Relaxed structures: MgGa2Se2Te2

In MgGa2Se2Te2, one Mg atom in 5 was replaced by Li or In. All runs used one cell of 35 atoms, in which the atoms and the lattice relaxed.

MgGa2Se2Te2 (C2), relaxed in r2SCAN (VASP):
{"group": "C2", "cell": {"a": 8.366, "b": 11.227, "c": 5.942, "beta": 133.12}, "sites": [["Ga", "2a", 0, 0.5088, 0], ["Ga", "2b", 0, 0.2695, 0.5], ["Mg", "2a", 0, 0.999, 0], ["Se", "4c", 0.2273, 0.3788, 0.9861], ["Te", "4c", 0.2253, 0.6487, 0.4839]]}

Li substituting for Mg in MgGa2Se2Te2 (C2), 1 in 5, spin-polarized, relaxed in r2SCAN (VASP):
{"group": "C2", "cell": {"a": 18.862, "b": 11.325, "c": 12.981, "beta": 133.06}, "sites": [["Ga", "2a", 0, 0.5114, 0], ["Ga", "2b", 0, 0.7722, 0.5], ["Ga", "4c", 0.1008, 0.0055, 0.8021], ["Ga", "4c", 0.1009, 0.2733, 0.3], ["Ga", "4c", 0.1992, 0.7748, 0.0952], ["Ga", "4c", 0.1998, 0.5123, 0.602], ["Li", "2a", 0, 0.9904, 0], ["Mg", "4c", 0.0996, 0.5017, 0.7996], ["Mg", "4c", 0.2012, 0.9999, 0.6005], ["Se", "4c", 0.0429, 0.3795, 0.9011], ["Se", "4c", 0.0565, 0.8776, 0.8977], ["Se", "4c", 0.1442, 0.8777, 0.7005], ["Se", "4c", 0.1564, 0.3786, 0.6994], ["Se", "4c", 0.2425, 0.3797, 0.5023], ["Te", "4c", 0.0415, 0.1457, 0.3998], ["Te", "4c", 0.0585, 0.6496, 0.3988], ["Te", "4c", 0.1429, 0.6492, 0.199], ["Te", "4c", 0.1524, 0.1416, 0.1958], ["Te", "4c", 0.2402, 0.147, 0.0014]]}

Li substituting for Mg in MgGa2Se2Te2 (C2), 1 in 5, spin-polarized, relaxed in PBEsol (VASP):
{"group": "C2", "cell": {"a": 18.668, "b": 11.224, "c": 12.809, "beta": 133.1}, "sites": [["Ga", "2a", 0, 0.5115, 0], ["Ga", "2b", 0, 0.7717, 0.5], ["Ga", "4c", 0.1002, 0.0067, 0.8011], ["Ga", "4c", 0.1009, 0.2717, 0.2993], ["Ga", "4c", 0.199, 0.7747, 0.0947], ["Ga", "4c", 0.2001, 0.5126, 0.6025], ["Li", "2a", 0, 0.9908, 0], ["Mg", "4c", 0.0995, 0.5018, 0.7997], ["Mg", "4c", 0.2008, 0, 0.6], ["Se", "4c", 0.0462, 0.3759, 0.9062], ["Se", "4c", 0.0529, 0.8755, 0.8931], ["Se", "4c", 0.1476, 0.8742, 0.7057], ["Se", "4c", 0.1532, 0.3753, 0.6948], ["Se", "4c", 0.2456, 0.3761, 0.5069], ["Te", "4c", 0.0402, 0.1497, 0.4033], ["Te", "4c", 0.0601, 0.653, 0.3958], ["Te", "4c", 0.1418, 0.6525, 0.2021], ["Te", "4c", 0.1529, 0.1438, 0.1906], ["Te", "4c", 0.2388, 0.1502, 0.0046]]}

In substituting for Mg in MgGa2Se2Te2 (C2), 1 in 5, relaxed in r2SCAN (VASP):
{"group": "C2", "cell": {"a": 19.116, "b": 11.2, "c": 13.337, "beta": 133.67}, "sites": [["Ga", "2a", 0, 0.49, 0], ["Ga", "2b", 0, 0.2312, 0.5], ["Ga", "4c", 0.0992, 0.7291, 0.8977], ["Ga", "4c", 0.1024, 0.9931, 0.4091], ["Ga", "4c", 0.1984, 0.4907, 0.7967], ["Ga", "4c", 0.2003, 0.2319, 0.3022], ["In", "2a", 0, 0.0075, 0], ["Mg", "4c", 0.1007, 0.503, 0.3995], ["Mg", "4c", 0.2011, 0.0006, 0.8052], ["Se", "4c", 0.0423, 0.6198, 0.1832], ["Se", "4c", 0.0592, 0.1266, 0.2287], ["Se", "4c", 0.1443, 0.1213, 0.5928], ["Se", "4c", 0.1589, 0.6198, 0.6152], ["Se", "4c", 0.2417, 0.6194, 0.9809], ["Te", "4c", 0.0424, 0.851, 0.685], ["Te", "4c", 0.056, 0.3521, 0.7132], ["Te", "4c", 0.1423, 0.3494, 0.086], ["Te", "4c", 0.161, 0.8443, 0.1186], ["Te", "4c", 0.2415, 0.8529, 0.4845]]}

In substituting for Mg in MgGa2Se2Te2 (C2), 1 in 5, relaxed in PBEsol (VASP):
{"group": "C2", "cell": {"a": 18.789, "b": 11.21, "c": 13.05, "beta": 133.81}, "sites": [["Ga", "2a", 0, 0.4906, 0], ["Ga", "2b", 0, 0.2324, 0.5], ["Ga", "4c", 0.0988, 0.7294, 0.8969], ["Ga", "4c", 0.1015, 0.9896, 0.4041], ["Ga", "4c", 0.1985, 0.4917, 0.7989], ["Ga", "4c", 0.2004, 0.2339, 0.2994], ["In", "2a", 0, 0.998, 0], ["Mg", "4c", 0.0999, 0.5029, 0.3996], ["Mg", "4c", 0.2001, 0.0016, 0.801], ["Se", "4c", 0.0473, 0.6245, 0.1868], ["Se", "4c", 0.0527, 0.1276, 0.2163], ["Se", "4c", 0.1474, 0.1252, 0.5891], ["Se", "4c", 0.1542, 0.6245, 0.6135], ["Se", "4c", 0.2468, 0.6247, 0.9867], ["Te", "4c", 0.041, 0.8474, 0.677], ["Te", "4c", 0.0585, 0.3475, 0.7225], ["Te", "4c", 0.1405, 0.3481, 0.0762], ["Te", "4c", 0.1618, 0.8425, 0.1255], ["Te", "4c", 0.2419, 0.8477, 0.4784]]}
